Relaxed structures from a DFT study of gaseous SeH(tBu); name: (tert-butyl)hydridoselenium

They can include metastable forms and fragments. An ion may have rearranged or come apart. Learned potentials proposed many of the starting structures.

The neutral form of SeH(tBu) (4 C, 10 H and 1 Se atoms, singlet), relaxed in ωB97X-D3(BJ):
15
pbc="F F F"
Se 1.068 -0.213 1.864
H 0.412 0.945 2.481
C 0.666 -1.225 -0.709
C 0.125 -0.071 0.139
C 0.445 1.274 -0.514
C -1.38 -0.225 0.36
H 0.459 -2.199 -0.239
H 0.184 -1.215 -1.7
H 1.754 -1.136 -0.859
H 0.089 2.113 0.105
H -0.052 1.342 -1.497
H 1.529 1.395 -0.663
H -1.774 0.583 0.997
H -1.615 -1.185 0.843
H -1.909 -0.182 -0.608

The cation of SeH(tBu) (4 C, 10 H and 1 Se atoms, charge +1, doublet), relaxed in ωB97X-D3(BJ):
15
pbc="F F F"
Se 1.04 -0.196 1.84
H 0.378 0.97 2.46
C 0.669 -1.243 -0.73
C 0.114 -0.083 0.097
C 0.469 1.287 -0.49
C -1.381 -0.229 0.394
H 0.452 -2.22 -0.273
H 0.181 -1.221 -1.717
H 1.754 -1.153 -0.894
H 0.083 2.117 0.121
H -0.009 1.352 -1.481
H 1.552 1.413 -0.638
H -1.77 0.599 1.005
H -1.621 -1.187 0.879
H -1.911 -0.206 -0.573

The anion of SeH(tBu) (4 C, 10 H and 1 Se atoms, charge -1, doublet), relaxed in ωB97X-D3(BJ):
15
pbc="F F F"
Se 0.371 -0.694 3.188
H 1.567 0.15 3.038
C 0.49 -1.244 -0.841
C -0.187 0.091 -0.759
C 0.662 1.273 -0.405
C -1.614 0.115 -0.306
H 0.719 -1.598 0.188
H -0.154 -2.001 -1.321
H 1.442 -1.189 -1.397
H 0.144 2.227 -0.607
H 1.621 1.271 -0.952
H 0.894 1.243 0.681
H -2.096 1.086 -0.516
H -1.649 -0.047 0.793
H -2.211 -0.682 -0.783

The neutral form of Se(tBu) (4 C, 9 H and 1 Se atoms, doublet), relaxed in ωB97X-D3(BJ):
14
pbc="F F F"
Se 2.075 -0.928 0.43
C 0.454 0.898 -1.063
C 0.318 -0.149 0.046
C -0.134 0.509 1.356
C -0.655 -1.257 -0.364
H 0.824 0.445 -1.996
H -0.531 1.352 -1.273
H 1.152 1.696 -0.771
H -0.221 -0.229 2.169
H -1.126 0.971 1.207
H 0.565 1.299 1.673
H -0.755 -2.01 0.431
H -0.315 -1.769 -1.278
H -1.651 -0.826 -0.567

The cation of Se(tBu) (4 C, 9 H and 1 Se atoms, charge +1, triplet), relaxed in ωB97X-D3(BJ):
14
pbc="F F F"
Se 2.026 -0.934 0.355
C 0.48 0.905 -1.068
C 0.284 -0.131 0.049
C -0.129 0.511 1.383
C -0.649 -1.278 -0.367
H 0.815 0.445 -2.01
H -0.5 1.372 -1.254
H 1.181 1.703 -0.78
H -0.23 -0.23 2.19
H -1.118 0.973 1.229
H 0.565 1.305 1.697
H -0.754 -2.038 0.422
H -0.326 -1.762 -1.301
H -1.645 -0.84 -0.544

The anion of Se(tBu) (4 C, 9 H and 1 Se atoms, charge -1, singlet), relaxed in ωB97X-D3(BJ):
14
pbc="F F F"
Se 2.119 -0.975 0.383
C 0.449 0.889 -1.052
C 0.347 -0.159 0.063
C -0.155 0.519 1.344
C -0.655 -1.241 -0.357
H 0.811 0.425 -1.983
H -0.536 1.363 -1.252
H 1.167 1.677 -0.774
H -0.232 -0.216 2.161
H -1.152 0.985 1.19
H 0.552 1.299 1.667
H -0.742 -2.009 0.428
H -0.313 -1.745 -1.275
H -1.661 -0.809 -0.543
